Relaxed point defects in MgSiLi2Te4 (I-42m)

Each is one defect in a periodic cell, named by the atoms that it adds and removes. Nearby atoms may have rearranged, and its site needn't be the most stable one. Unless it was free, the lattice is the bulk crystal's, which may come from another functional.

One Te vacancy (Li12Mg6Si6Te23, charge +2), loosely relaxed in r2SCAN+rVV10:
47
Lattice="3.0906 -9.2718 -6.2466 3.0906 9.2718 -6.2466 9.2718 -3.0906 6.2466" pbc="T T T"
Li 6.125 -3.138 -9.375
Li 6.155 3.137 -9.17
Li 9.287 -0.116 -9.096
Te 4.812 1.341 -7.791
Te 4.673 -4.831 -7.669
Te 7.532 -1.517 -7.697
Si 6.636 -5.745 -6.626
Mg 9.394 -2.99 -6.183
Mg 3.095 -2.927 -6.154
Si 6.207 0.006 -6.179
Si 6.134 6.197 -6.237
Mg 9.327 3.132 -6.094
Te 13.672 -4.847 -4.657
Te 7.647 -4.75 -4.657
Te 7.648 1.396 -4.665
Te 4.726 4.773 -4.726
Te 11.032 -1.362 -4.639
Te 4.778 -1.346 -4.605
Li 3.009 0.083 -3.191
Li 6.253 3.147 -3.213
Li 9.318 -6.27 -3.106
Li 6.12 -3.093 -3.108
Li 12.343 -3.109 -3.081
Li 9.308 0.005 -3.077
Te 10.654 -10.655 -1.62
Te 1.713 -1.673 -1.617
Te 7.864 -1.719 -1.59
Te 4.536 1.685 -1.586
Te 10.683 1.758 -1.57
Te 7.861 -7.807 -1.451
Te 10.659 -4.53 -1.534
Te 7.843 4.522 -1.5
Te 4.56 -4.493 -1.426
Mg 11.718 5.538 -0.61
Mg 12.399 0.03 -0.119
Si 9.312 -9.27 0.012
Si 9.279 -3.074 -0.011
Mg 6.232 -0.082 -0.034
Si 9.196 3.023 0.023
Te 10.738 -1.62 1.425
Te 10.849 -7.928 1.499
Te 4.378 -1.533 1.493
Te 7.814 1.574 1.535
Te 7.91 -4.422 1.642
Li 9.375 -6.249 3.014
Li 6.042 -3.005 3.042
Li 9.316 -0.077 3.031

One Te vacancy (Li12Mg6Si6Te23, charge -2), relaxed in r2SCAN+rVV10:
47
Lattice="3.0906 -9.2718 -6.2466 3.0906 9.2718 -6.2466 9.2718 -3.0906 6.2466" pbc="T T T"
Li 6.208 -3.21 -9.225
Te 7.627 -1.232 -7.958
Te 4.846 1.49 -7.888
Te 4.814 -4.871 -7.641
Mg 9.304 -2.937 -6.386
Si 6.203 0.045 -6.304
Mg 3.178 3.117 -6.294
Mg 3.165 -3.176 -6.174
Si 6.092 -6.386 -5.888
Te 7.731 -4.616 -4.865
Te 10.966 -1.359 -4.825
Te 4.818 -1.371 -4.725
Te 7.607 1.464 -4.739
Te 4.761 4.76 -4.712
Te 13.574 -5.025 -4.493
Li 5.984 -8.761 -3.585
Li 3.416 -6.222 -3.23
Li 6.336 -3.077 -3.175
Li 12.294 -3.005 -3.163
Li 9.346 0.031 -3.199
Li 9.174 -5.998 -3.1
Li 6.177 3.092 -3.097
Li 3.099 0.031 -3.044
Te 7.64 -7.674 -1.703
Te 4.618 -4.458 -1.558
Te 10.769 -4.503 -1.458
Te 7.931 -1.62 -1.486
Te 4.536 1.7 -1.457
Te 10.688 1.781 -1.46
Te 7.978 4.465 -1.471
Te 11.121 -11.005 -1.273
Te 1.503 -1.289 -1.234
Mg 11.117 4.836 -0.883
Si 9.386 -9.245 -0.22
Mg 6.183 -6.131 -0.059
Si 3.043 -3.014 -0.05
Si 9.339 -3.07 0.033
Mg 6.044 -0.108 0.002
Si 9.059 2.866 0.223
Te 7.89 -4.501 1.548
Te 10.78 -1.617 1.512
Te 10.822 -7.912 1.644
Te 4.387 -1.617 1.681
Te 7.634 1.459 1.708
Li 9.64 -6.003 3.085
Li 6.368 -2.826 3.113
Li 9.326 -0.126 3.261

One Te vacancy (Li12Mg6Si6Te23, charge +1, atomic moments summing to 0.5 μB), relaxed in r2SCAN+rVV10:
47
Lattice="3.0906 -9.2718 -6.2466 3.0906 9.2718 -6.2466 9.2718 -3.0906 6.2466" pbc="T T T"
Li 6.067 -3.175 -9.328
Li 6.219 3.118 -9.22
Li 9.316 -0.17 -9.051
Te 4.831 1.363 -7.795
Te 7.529 -1.549 -7.652
Te 4.659 -4.835 -7.642
Si 6.995 -5.345 -6.921
Si 6.112 6.197 -6.255
Mg 3.158 -2.984 -6.162
Si 6.213 0.012 -6.175
Si 12.384 -0.029 -6.238
Mg 9.256 -3.136 -6.045
Te 13.717 -4.832 -4.714
Te 11.014 -1.417 -4.662
Te 7.675 1.418 -4.692
Te 4.726 4.77 -4.726
Te 4.769 -1.32 -4.6
Te 7.582 -4.836 -4.535
Li 6.211 3.072 -3.18
Li 9.043 6.249 -3.213
Li 9.38 -6.223 -3.086
Li 12.367 -3.131 -3.081
Li 6.174 -3.035 -3.124
Li 9.295 -0.034 -3.108
Li 3.024 0.103 -3.132
Te 10.6 -10.658 -1.678
Te 1.684 -1.731 -1.681
Te 4.516 1.683 -1.582
Te 10.658 1.716 -1.563
Te 7.882 -7.798 -1.461
Te 4.567 -4.458 -1.459
Te 10.682 -4.506 -1.458
Te 7.866 -1.686 -1.522
Te 7.799 4.508 -1.46
Mg 11.659 5.501 -0.752
Mg 6.18 0.018 -0.058
Mg 12.403 0.023 -0.102
Si 9.284 -3.048 0.042
Si 9.192 3.019 0.031
Mg 6.239 -6.12 0.109
Te 10.829 -7.96 1.5
Te 10.749 -1.602 1.475
Te 4.355 -1.518 1.455
Te 7.831 1.574 1.556
Te 7.886 -4.419 1.671
Li 9.323 -6.313 2.99
Li 9.351 -0.033 3.091

One Te vacancy (Li12Mg6Si6Te23, charge -1, atomic moments summing to 0.5 μB), relaxed in r2SCAN+rVV10:
47
Lattice="3.0906 -9.2718 -6.2466 3.0906 9.2718 -6.2466 9.2718 -3.0906 6.2466" pbc="T T T"
Li 6.237 -3.181 -9.212
Te 7.672 -1.231 -7.921
Te 4.834 1.476 -7.85
Te 4.853 -4.851 -7.61
Mg 9.263 -2.997 -6.329
Si 6.229 0.05 -6.286
Mg 3.146 3.093 -6.259
Mg 3.193 -3.139 -6.201
Si 6.103 -6.413 -5.876
Te 7.732 -4.685 -4.766
Te 7.641 1.493 -4.756
Te 4.851 -1.368 -4.715
Te 10.935 -1.386 -4.747
Te 4.76 4.751 -4.702
Te 13.64 -4.971 -4.515
Li 6.017 -8.783 -3.508
Li 3.323 -6.246 -3.214
Li 6.327 -3.076 -3.163
Li 9.298 -6.061 -3.092
Li 12.329 -3.031 -3.123
Li 3.16 0.038 -3.06
Li 9.316 0.081 -3.144
Li 6.219 3.107 -3.084
Te 7.837 -7.788 -1.605
Te 4.565 -4.449 -1.587
Te 7.937 -1.634 -1.504
Te 4.541 1.726 -1.469
Te 10.703 1.774 -1.456
Te 7.987 4.5 -1.456
Te 10.861 -10.815 -1.433
Te 10.772 -4.488 -1.439
Te 1.544 -1.466 -1.44
Mg 11.196 5.028 -0.855
Si 9.309 -9.291 -0.073
Mg 6.207 -6.135 -0.109
Mg 6.069 -0.085 -0.052
Si 9.334 -3.056 0.045
Si 3.003 -3.049 -0.05
Si 9.121 2.917 0.199
Te 7.846 -4.478 1.533
Te 10.79 -7.936 1.566
Te 4.345 -1.584 1.584
Te 10.761 -1.635 1.562
Te 7.7 1.474 1.646
Li 9.451 -6.127 3.035
Li 6.2 -2.888 3.039
Li 9.366 -0.011 3.245

One Li vacancy (Li11Mg6Si6Te24, charge -1), relaxed in r2SCAN+rVV10:
47
Lattice="3.0906 -9.2718 -6.2466 3.0906 9.2718 -6.2466 9.2718 -3.0906 6.2466" pbc="T T T"
Li 6.174 -3.095 -9.37
Te 4.934 1.478 -7.879
Te 4.779 -4.768 -7.765
Te 7.607 -1.43 -7.789
Mg 9.287 -3.093 -6.271
Si 6.157 -0.003 -6.28
Mg 3.187 3.052 -6.336
Si 6.178 -6.194 -6.203
Mg 3.065 -3.188 -6.15
Mg 3.114 -9.147 -6.128
Te 7.635 -4.747 -4.715
Te 13.773 -4.742 -4.691
Te 4.766 -1.429 -4.709
Te 10.931 -1.428 -4.719
Te 7.602 1.405 -4.734
Te 4.754 4.778 -4.719
Te 4.701 -7.398 -4.587
Li 6.118 -9.22 -3.179
Li 9.29 -6.176 -3.114
Li 6.113 -3.174 -3.097
Li 12.395 -3.03 -3.062
Li 3.073 -0.021 -3.121
Li 9.259 -0.009 -3.124
Li 6.168 3.072 -3.147
Te 4.292 -4.548 -1.637
Te 7.841 -1.727 -1.557
Te 7.873 4.486 -1.555
Te 10.672 -10.672 -1.515
Te 7.841 -7.847 -1.544
Te 10.739 -4.533 -1.5
Te 1.614 -1.6 -1.469
Te 4.496 1.665 -1.52
Te 10.712 1.677 -1.547
Mg 6.073 -6.139 -0.113
Si 9.265 -9.231 0.032
Si 3.085 -3.07 -0.023
Si 9.282 -3.114 -0.01
Mg 6.192 -0.012 -0.008
Si 9.304 3.096 -0.004
Te 7.836 -4.545 1.487
Te 4.505 -1.659 1.544
Te 10.719 -1.667 1.486
Te 7.88 1.669 1.526
Te 10.747 -8.015 1.641
Li 9.334 -6.193 3.078
Li 6.206 -3.09 3.111
Li 9.294 -0.019 3.129

One Mg vacancy (Li12Mg5Si6Te24, charge -1, atomic moments summing to 0.6 μB), relaxed in r2SCAN+rVV10:
47
Lattice="3.0906 -9.2718 -6.2466 3.0906 9.2718 -6.2466 9.2718 -3.0906 6.2466" pbc="T T T"
Li 6.148 -3.02 -9.487
Te 4.798 -4.724 -7.845
Te 7.589 -1.402 -7.814
Te 4.757 1.407 -7.817
Si 6.184 -6.176 -6.282
Mg 3.1 -3.126 -6.259
Mg 9.308 -3.076 -6.296
Si 6.169 -0.002 -6.271
Si 6.175 6.177 -6.2
Te 13.885 -4.704 -4.966
Te 4.716 -7.65 -4.945
Te 7.624 -4.753 -4.751
Te 4.749 -1.412 -4.712
Te 10.935 -1.404 -4.702
Te 7.607 1.405 -4.741
Te 4.77 4.714 -4.684
Li 6.126 -9.205 -3.224
Li 3.133 -6.249 -3.22
Li 12.435 -3.152 -3.244
Li 9.266 -6.179 -3.125
Li 6.184 -3.109 -3.143
Li 9.23 -0.045 -3.125
Li 6.192 3.05 -3.134
Li 3.026 -0.062 -3.027
Li 12.408 3.158 -2.991
Te 4.465 -4.498 -1.553
Te 10.661 1.631 -1.571
Te 7.856 4.475 -1.576
Te 7.832 -7.852 -1.546
Te 10.713 -4.5 -1.549
Te 7.831 -1.697 -1.496
Te 4.533 1.656 -1.55
Te 10.769 -10.715 -1.311
Te 1.6 -1.588 -1.254
Si 9.279 -9.259 -0.004
Mg 6.184 -6.157 -0.019
Si 9.295 -3.098 0.012
Mg 12.358 -0.004 -0.015
Si 9.288 3.084 -0.009
Mg 6.154 -0.01 0.059
Te 7.877 -4.514 1.549
Te 10.67 -7.81 1.572
Te 4.542 -1.729 1.62
Te 10.699 -1.678 1.558
Te 7.877 1.671 1.557
Li 6.294 -3.044 3.248
Li 9.227 -0.053 3.201

One Si vacancy (Li12Mg6Si5Te24, charge -4), relaxed in r2SCAN+rVV10:
47
Lattice="3.0906 -9.2718 -6.2466 3.0906 9.2718 -6.2466 9.2718 -3.0906 6.2466" pbc="T T T"
Mg 6.155 -0.022 -12.191
Li 9.301 -0.153 -9.359
Li 6.346 -3.169 -9.332
Li 6.015 3.164 -9.347
Te 7.572 -1.411 -7.912
Te 4.773 1.425 -7.902
Te 4.731 -4.763 -7.784
Mg 9.12 -2.929 -6.433
Mg 3.271 2.951 -6.386
Si 6.169 -6.174 -6.258
Mg 3.231 -2.923 -6.161
Si 6.207 6.141 -6.226
Mg 9.128 2.905 -6.063
Te 7.619 -4.739 -4.763
Te 10.877 -1.387 -4.788
Te 4.831 4.687 -4.717
Te 4.809 -7.537 -4.601
Te 4.725 -1.41 -4.609
Te 7.586 1.34 -4.613
Te 13.71 -4.828 -4.502
Li 6.029 -3.132 -3.189
Li 3 -0.147 -3.159
Li 9.264 -6.179 -3.146
Li 12.303 -2.884 -3.095
Li 9.366 0.193 -3.14
Li 6.388 3.084 -3.135
Te 7.927 -1.71 -1.705
Te 4.435 1.719 -1.659
Te 7.843 -7.852 -1.563
Te 10.707 -4.501 -1.569
Te 4.524 -4.568 -1.475
Te 10.737 -10.75 -1.441
Te 1.598 -1.638 -1.368
Te 10.777 1.714 -1.407
Te 7.882 4.556 -1.429
Mg 6.189 -0.013 -0.296
Si 9.273 -3.086 -0.053
Si 9.253 -9.25 -0.006
Si 9.289 3.102 0.062
Te 10.699 -7.76 1.424
Te 4.619 -1.629 1.421
Te 7.838 -4.514 1.475
Te 10.684 -1.661 1.491
Te 7.779 1.598 1.457
Li 9.293 -6.148 3.123
Li 6.193 -3.096 3.122
Li 9.243 -0.034 3.116

One Si vacancy (Li12Mg6Si5Te24, charge -3, atomic moments summing to 0.6 μB), relaxed in r2SCAN+rVV10:
47
Lattice="3.0906 -9.2718 -6.2466 3.0906 9.2718 -6.2466 9.2718 -3.0906 6.2466" pbc="T T T"
Mg 6.175 -0.014 -12.238
Li 6.263 -3.128 -9.333
Li 6.107 3.089 -9.323
Te 7.554 -1.304 -7.961
Te 4.795 1.32 -7.884
Te 4.706 -4.734 -7.775
Mg 9.113 -2.871 -6.399
Si 6.174 -6.143 -6.285
Mg 3.294 2.9 -6.278
Si 6.205 6.136 -6.211
Mg 3.177 -2.946 -6.113
Mg 9.173 2.931 -6.101
Te 7.601 -4.693 -4.783
Te 10.897 -1.379 -4.756
Te 4.718 -1.338 -4.686
Te 7.609 1.306 -4.72
Te 4.846 4.692 -4.658
Te 4.843 -7.537 -4.638
Te 13.705 -4.814 -4.562
Li 9.253 -6.154 -3.179
Li 6.011 -3.066 -3.212
Li 6.266 -9.339 -3.143
Li 12.281 -2.987 -3.104
Li 2.99 -0.161 -3.148
Li 9.343 0.204 -3.131
Li 6.396 3.001 -3.148
Te 7.908 -1.698 -1.688
Te 4.423 1.709 -1.659
Te 7.893 -7.841 -1.547
Te 4.52 -4.549 -1.485
Te 10.682 -4.529 -1.543
Te 7.857 4.548 -1.465
Te 10.744 -10.74 -1.444
Te 1.603 -1.67 -1.371
Te 10.796 1.674 -1.394
Mg 6.171 -0.01 -0.26
Si 9.281 -9.255 0.009
Si 9.255 -3.087 -0.05
Si 9.278 3.091 0.033
Te 4.613 -1.648 1.447
Te 10.708 -7.82 1.514
Te 7.836 -4.514 1.485
Te 10.663 -1.674 1.512
Te 7.772 1.616 1.452
Li 9.272 -6.154 3.133
Li 6.208 -3.099 3.136
Li 9.234 -0.008 3.11

Te in place of one Li atom (Li11Mg6Si6Te25, charge +1), loosely relaxed in r2SCAN+rVV10:
48
Lattice="3.0906 -9.2718 -6.2466 3.0906 9.2718 -6.2466 9.2718 -3.0906 6.2466" pbc="T T T"
Te 5.825 2.382 -10.055
Li 6.135 -2.92 -9.334
Li 9.243 0.033 -9.325
Te 4.812 -4.735 -7.847
Te 7.564 -1.327 -7.716
Te 4.576 1.32 -7.406
Si 6.367 -6.055 -6.389
Mg 9.299 -3.037 -6.265
Mg 3.314 -2.914 -6.334
Mg 9.192 3.195 -6.156
Si 6.174 6.26 -6.152
Si 6.25 0.012 -6.041
Mg 3.069 3.264 -5.986
Te 5.018 -7.863 -5.198
Te 7.623 -4.702 -4.711
Te 13.754 -4.709 -4.749
Te 10.964 -1.353 -4.731
Te 7.684 1.423 -4.557
Te 4.853 -1.454 -4.532
Te 4.772 4.927 -4.524
Li 6.244 3.173 -3.151
Li 9.285 -6.168 -3.147
Li 12.404 -3.019 -3.145
Li 3.1 -0.023 -3.05
Li 9.276 -0.098 -3.006
Li 12.427 2.931 -3.017
Li 6.082 -3.299 -2.932
Te 10.572 -10.596 -1.696
Te 7.727 -7.705 -1.567
Te 4.63 1.702 -1.61
Te 10.72 -4.506 -1.547
Te 7.837 -1.801 -1.488
Te 1.66 -1.715 -1.546
Te 10.671 1.624 -1.465
Te 7.877 4.544 -1.528
Te 4.273 -4.594 -1.404
Si 9.12 -9.239 -0.166
Si 9.324 -3.128 0.048
Mg 6.245 -0.007 0.002
Si 9.256 3.107 0.008
Te 10.676 -7.773 1.272
Te 7.867 1.688 1.547
Te 7.977 -4.602 1.602
Te 10.712 -1.71 1.611
Te 4.546 -1.589 1.586
Li 6.186 -3.159 3.021
Li 9.295 0.019 3.088
Mg 9.07 -3.119 6.011

Te in place of one Li atom (Li11Mg6Si6Te25, charge +3), relaxed in r2SCAN+rVV10:
48
Lattice="3.0906 -9.2718 -6.2466 3.0906 9.2718 -6.2466 9.2718 -3.0906 6.2466" pbc="T T T"
Mg 6.257 0.029 -12.299
Li 6.424 -3.226 -9.486
Te 5.136 4.136 -8.37
Te 4.88 -4.78 -7.939
Te 7.693 -1.364 -7.92
Te 4.648 1.366 -7.809
Mg 3.269 -3.063 -6.49
Mg 9.354 -3.147 -6.402
Si 6.148 -6.191 -6.277
Si 6.345 0.008 -6.349
Si 12.321 -0.155 -6.22
Te 4.708 -1.24 -4.923
Te 5.023 4.611 -4.889
Te 7.689 -4.788 -4.844
Te 7.667 1.443 -4.817
Te 13.909 -4.955 -4.73
Te 10.876 -1.468 -4.676
Te 4.575 -7.252 -4.635
Li 6.331 -2.9 -3.689
Li 12.367 -3.241 -3.381
Li 6.054 -8.913 -3.153
Li 9.32 -6.066 -3.145
Li 8.948 -0.269 -3.136
Li 3.074 -0.027 -3.145
Li 9.296 6.224 -3.051
Li 6.235 2.95 -3.043
Li 12.118 2.992 -2.892
Te 4.888 -4.046 -1.551
Te 7.96 4.407 -1.591
Te 8.05 -7.857 -1.529
Te 10.68 -4.411 -1.51
Te 1.717 -1.68 -1.493
Te 10.49 1.321 -1.48
Te 4.449 1.594 -1.529
Te 10.745 -10.758 -1.402
Te 7.466 -1.959 -1.304
Mg 6.305 -6.242 -0.062
Si 9.278 2.991 0.014
Si 9.2 -3.224 0.144
Si 3.237 -2.861 0.135
Mg 12.177 -0.136 0.19
Mg 6.088 0.115 0.162
Te 10.564 -7.628 1.403
Te 7.839 1.701 1.61
Te 7.766 -4.615 1.657
Te 10.492 -1.751 1.707
Te 4.463 -1.501 1.802
Li 9.157 0.043 3.227

Te in place of one Li atom (Li11Mg6Si6Te25, charge -1), relaxed in r2SCAN+rVV10:
48
Lattice="3.0906 -9.2718 -6.2466 3.0906 9.2718 -6.2466 9.2718 -3.0906 6.2466" pbc="T T T"
Mg 6.082 0.103 -12.243
Te 6.855 1.526 -9.896
Li 6.238 -2.885 -9.376
Li 9.025 -0.078 -9.238
Te 4.767 -4.535 -7.856
Te 4.683 1.334 -7.57
Te 7.594 -1.53 -7.482
Si 6.492 -5.836 -6.572
Si 6.085 6.18 -6.289
Mg 3.067 -2.999 -6.149
Si 6.138 -0.041 -6.062
Mg 9.448 -2.977 -6.012
Te 5.706 -7.974 -5.639
Te 13.653 -4.798 -4.67
Te 7.666 -4.64 -4.686
Te 7.674 1.416 -4.688
Te 4.677 4.82 -4.689
Te 11.077 -1.272 -4.552
Te 4.686 -1.386 -4.489
Li 6.503 3.413 -3.362
Li 12.292 3.075 -3.153
Li 9.222 -6.214 -3.12
Li 5.996 -3.264 -3.043
Li 12.357 -3.102 -3.026
Li 9.187 -0.064 -3.03
Li 2.999 0.125 -2.937
Te 4.805 1.984 -1.906
Te 7.792 -7.895 -1.563
Te 4.147 -4.645 -1.63
Te 10.606 -4.498 -1.508
Te 1.492 -1.651 -1.475
Te 7.687 -1.738 -1.526
Te 10.609 1.66 -1.512
Te 7.919 4.672 -1.462
Te 10.745 -10.574 -1.427
Mg 6.032 -6.163 -0.183
Mg 5.959 0.056 -0.089
Si 9.147 -3.107 0.018
Si 9.191 3.075 0.02
Si 9.313 -9.113 0.067
Mg 12.271 0.017 0.087
Te 7.718 -4.571 1.489
Te 4.444 -1.738 1.549
Te 7.717 1.626 1.475
Te 10.762 -7.808 1.615
Te 10.568 -1.693 1.57
Li 9.252 0.102 3.138
Li 6.291 -2.981 3.155

Te in place of one Mg atom (Li12Mg5Si6Te25, charge +1, atomic moments summing to 0.5 μB), loosely relaxed in r2SCAN+rVV10:
48
Lattice="3.0906 -9.2718 -6.2466 3.0906 9.2718 -6.2466 9.2718 -3.0906 6.2466" pbc="T T T"
Li 6.219 -3.044 -9.444
Li 9.249 -0.021 -9.406
Li 6.134 3.069 -9.4
Te 4.779 -4.704 -7.863
Te 7.584 -1.393 -7.81
Te 4.764 1.397 -7.805
Si 6.317 -6.03 -6.386
Mg 9.332 -3.01 -6.302
Si 6.176 0.002 -6.251
Mg 9.275 3.092 -6.18
Si 12.226 0.193 -6.137
Si 6.313 5.998 -6.147
Te 4.937 -7.401 -4.757
Te 7.669 -4.688 -4.756
Te 13.608 -4.905 -4.749
Te 4.765 -1.415 -4.709
Te 10.921 -1.356 -4.665
Te 7.601 1.391 -4.708
Te 4.754 4.686 -4.694
Li 6.196 3.048 -3.158
Li 9.264 -6.161 -3.14
Li 6.179 -3.103 -3.146
Li 12.354 -3.071 -3.144
Li 3.083 0.003 -3.136
Li 9.197 -0.036 -3.092
Li 12.352 3.146 -3.032
Li 9.364 6.153 -3.047
Te 7.781 -7.779 -1.557
Te 4.564 -4.6 -1.554
Te 10.675 -4.494 -1.559
Te 10.652 1.633 -1.572
Te 4.533 1.668 -1.581
Te 7.832 4.485 -1.585
Te 10.513 -10.444 -1.477
Te 1.902 -1.842 -1.468
Te 7.817 -1.714 -1.521
Te 0.052 0.084 -0.061
Si 9.139 2.961 -0.078
Mg 12.368 -6.143 -0.025
Si 9.266 -3.1 0.002
Mg 6.113 -0.082 0
Mg 12.34 -0.042 -0.024
Te 10.677 -1.69 1.546
Te 7.773 1.6 1.534
Te 10.679 -7.755 1.583
Te 7.883 -4.511 1.565
Te 4.539 -1.765 1.623
Li 9.283 -0.011 3.112

Li in place of one Te atom (Li13Mg6Si6Te23, charge +1), relaxed in r2SCAN+rVV10:
48
Lattice="3.0906 -9.2718 -6.2466 3.0906 9.2718 -6.2466 9.2718 -3.0906 6.2466" pbc="T T T"
Li 6.217 -3.018 -9.369
Li 6.16 3.192 -9.008
Te 4.897 -4.737 -7.758
Te 7.631 -1.357 -7.741
Te 4.78 1.379 -7.692
Li 3.51 -6.652 -6.295
Mg 3.263 -3.04 -6.277
Si 12.355 -0.097 -6.278
Mg 9.245 -3.116 -6.205
Mg 3.127 3.102 -6.164
Si 6.135 6.213 -6.227
Si 6.23 -0.001 -6.146
Mg 9.321 3.09 -6.084
Si 6.119 -6.359 -6.008
Te 7.639 -4.769 -4.656
Te 13.751 -4.785 -4.721
Te 10.977 -1.445 -4.694
Te 4.784 4.796 -4.666
Te 4.834 -1.418 -4.611
Te 7.639 1.413 -4.603
Li 6.082 -9.084 -3.089
Li 9.311 -6.102 -3.054
Li 6.324 -3.069 -3.078
Li 12.379 -3.102 -3.074
Li 9.354 -0.001 -3.061
Li 6.243 3.15 -3.088
Li 3.219 0.061 -3.031
Te 10.713 -10.719 -1.635
Te 1.706 -1.682 -1.619
Te 7.903 -7.798 -1.464
Te 10.72 1.747 -1.46
Te 4.573 1.787 -1.512
Te 7.96 4.543 -1.487
Te 10.732 -4.493 -1.412
Te 4.649 -4.421 -1.401
Te 7.954 -1.67 -1.42
Mg 11.316 5.026 -1.127
Mg 6.128 0.01 -0.082
Si 9.369 -3.049 0.132
Si 9.183 3.017 0.132
Te 10.942 -8.078 1.414
Te 4.357 -1.499 1.518
Te 7.75 1.604 1.588
Te 7.973 -4.518 1.721
Te 10.769 -1.638 1.664
Li 6.069 -2.99 2.941
Li 9.528 -6.388 3.002
Li 9.355 0.125 3.119

Li in place of one Te atom (Li13Mg6Si6Te23, charge +3), relaxed in r2SCAN+rVV10:
48
Lattice="3.0906 -9.2718 -6.2466 3.0906 9.2718 -6.2466 9.2718 -3.0906 6.2466" pbc="T T T"
Li 6.182 -2.946 -9.456
Li 9.284 -0.126 -9.028
Li 6.16 3.201 -8.916
Te 4.785 -4.749 -7.749
Te 4.801 1.336 -7.708
Te 7.537 -1.5 -7.596
Si 6.721 -5.726 -6.603
Li 3.356 -6.753 -6.354
Mg 3.154 3.183 -6.327
Si 12.385 -0.114 -6.236
Mg 9.382 -2.973 -6.092
Mg 3.171 -2.908 -6.139
Si 6.206 0.019 -6.087
Mg 9.349 3.071 -5.948
Te 13.752 -4.71 -4.781
Te 4.739 4.831 -4.703
Te 7.634 -4.751 -4.585
Te 11.062 -1.39 -4.548
Te 4.774 -1.34 -4.525
Te 7.624 1.393 -4.536
Li 9.075 6.174 -3.321
Li 3 0.113 -3.167
Li 6.22 3.205 -3.176
Li 9.293 -6.264 -3.001
Li 12.406 -3.164 -3.031
Li 6.134 -3.057 -3.026
Li 9.341 0.015 -3.02
Te 10.629 -10.777 -1.658
Te 1.765 -1.719 -1.652
Te 10.681 -4.545 -1.464
Te 7.922 -1.724 -1.508
Te 4.553 1.665 -1.527
Te 10.674 1.851 -1.531
Te 7.87 -7.835 -1.358
Te 7.823 4.555 -1.445
Te 4.68 -4.492 -1.297
Mg 11.396 4.96 -1.198
Si 3.081 -3.05 0.029
Mg 6.284 -0.074 0.025
Si 9.347 -3.06 0.071
Si 9.172 3.083 0.116
Te 11.034 -8.126 1.413
Te 4.375 -1.475 1.514
Te 10.764 -1.546 1.47
Te 7.797 1.635 1.608
Te 8.035 -4.497 1.752
Li 9.59 -6.417 2.962
Li 9.265 -0.054 3.028

Li in place of one Te atom (Li13Mg6Si6Te23, charge -1), relaxed in r2SCAN+rVV10:
48
Lattice="3.0906 -9.2718 -6.2466 3.0906 9.2718 -6.2466 9.2718 -3.0906 6.2466" pbc="T T T"
Li 6.164 -3.113 -9.307
Te 7.581 -1.327 -7.843
Te 4.891 1.487 -7.836
Te 4.833 -4.833 -7.748
Mg 9.331 -2.925 -6.279
Mg 3.17 3.112 -6.302
Li 3.439 -6.637 -6.179
Mg 3.224 -3.148 -6.168
Si 6.201 0.032 -6.226
Mg 9.287 3.08 -6.177
Si 6.159 6.228 -6.151
Si 6.123 -6.306 -5.926
Te 7.669 -4.581 -4.792
Te 11.011 -1.29 -4.805
Te 4.801 -1.366 -4.667
Te 4.735 4.759 -4.667
Te 13.631 -4.878 -4.574
Te 7.59 1.434 -4.637
Li 5.798 -9.018 -3.468
Li 9.112 -6.01 -3.058
Li 6.311 -3.018 -3.088
Li 12.293 -2.965 -3.127
Li 9.348 -0.005 -3.133
Li 3.168 0.076 -3.022
Li 6.167 3.104 -3.04
Li 3.694 -6.274 -2.89
Te 7.363 -7.615 -1.874
Te 10.91 -10.998 -1.491
Te 10.782 -4.544 -1.453
Te 10.689 1.812 -1.452
Te 7.957 -1.647 -1.388
Te 4.56 1.708 -1.391
Te 7.93 4.495 -1.448
Te 4.67 -4.343 -1.339
Te 1.684 -1.466 -1.308
Mg 11.271 4.843 -0.976
Si 9.337 -9.111 -0.265
Si 9.39 -3.122 0.082
Mg 6.092 -0.081 0.078
Si 9.092 2.959 0.22
Te 10.816 -1.633 1.536
Te 8.056 -4.663 1.623
Te 11.19 -8.094 1.697
Te 4.396 -1.621 1.73
Te 7.673 1.559 1.722
Li 6.28 -3.09 3.008
Li 9.83 -6.249 3.073
Li 9.297 -0.105 3.158

Li in place of one Te atom (Li13Mg6Si6Te23, charge -3), loosely relaxed in r2SCAN+rVV10:
48
Lattice="3.0906 -9.2718 -6.2466 3.0906 9.2718 -6.2466 9.2718 -3.0906 6.2466" pbc="T T T"
Li 6.144 -3.036 -9.486
Li 6.071 2.524 -9.417
Li 8.888 -0.06 -9.328
Te 4.689 -4.75 -8.023
Te 7.503 -1.553 -7.622
Te 4.59 1.276 -7.556
Si 5.983 -6.421 -6.504
Mg 9.233 2.935 -6.333
Mg 9.387 -3.103 -6.219
Si 6.099 -0.118 -6.104
Mg 3.08 3.182 -6.102
Mg 3.742 -8.599 -5.546
Te 7.632 -4.905 -5.005
Te 13.882 -4.596 -4.784
Te 4.806 4.91 -4.787
Te 10.986 -1.424 -4.658
Te 4.703 -1.621 -4.614
Te 7.587 1.329 -4.65
Li 5.783 -6.522 -3.86
Li 6.243 3.254 -3.254
Li 9.144 -6.283 -3.208
Li 6.254 -3.416 -3.205
Li 2.986 -0.062 -3.177
Li 12.334 -3.22 -3.095
Li 9.304 -0.038 -3.052
Te 4.558 1.701 -1.874
Te 4.596 -5.031 -1.848
Te 7.744 -7.978 -1.592
Te 7.768 -1.763 -1.617
Te 7.937 4.594 -1.603
Te 10.603 -4.652 -1.533
Te 10.74 1.701 -1.533
Te 1.359 -1.169 -1.363
Te 10.973 -10.862 -1.28
Si 3.053 -2.877 -0.308
Mg 6.071 0.065 -0.16
Si 9.187 -3.158 -0.052
Si 9.373 -9.345 -0.039
Mg 12.365 -6.345 -0.042
Si 9.344 3.186 0.028
Te 7.783 1.651 1.407
Te 7.721 -4.541 1.473
Te 10.579 -1.705 1.473
Te 4.398 -1.42 1.492
Te 10.765 -7.942 1.635
Li 6.234 -2.829 3.092
Li 9.084 -0.058 3.079
Li 9.336 -5.989 3.193
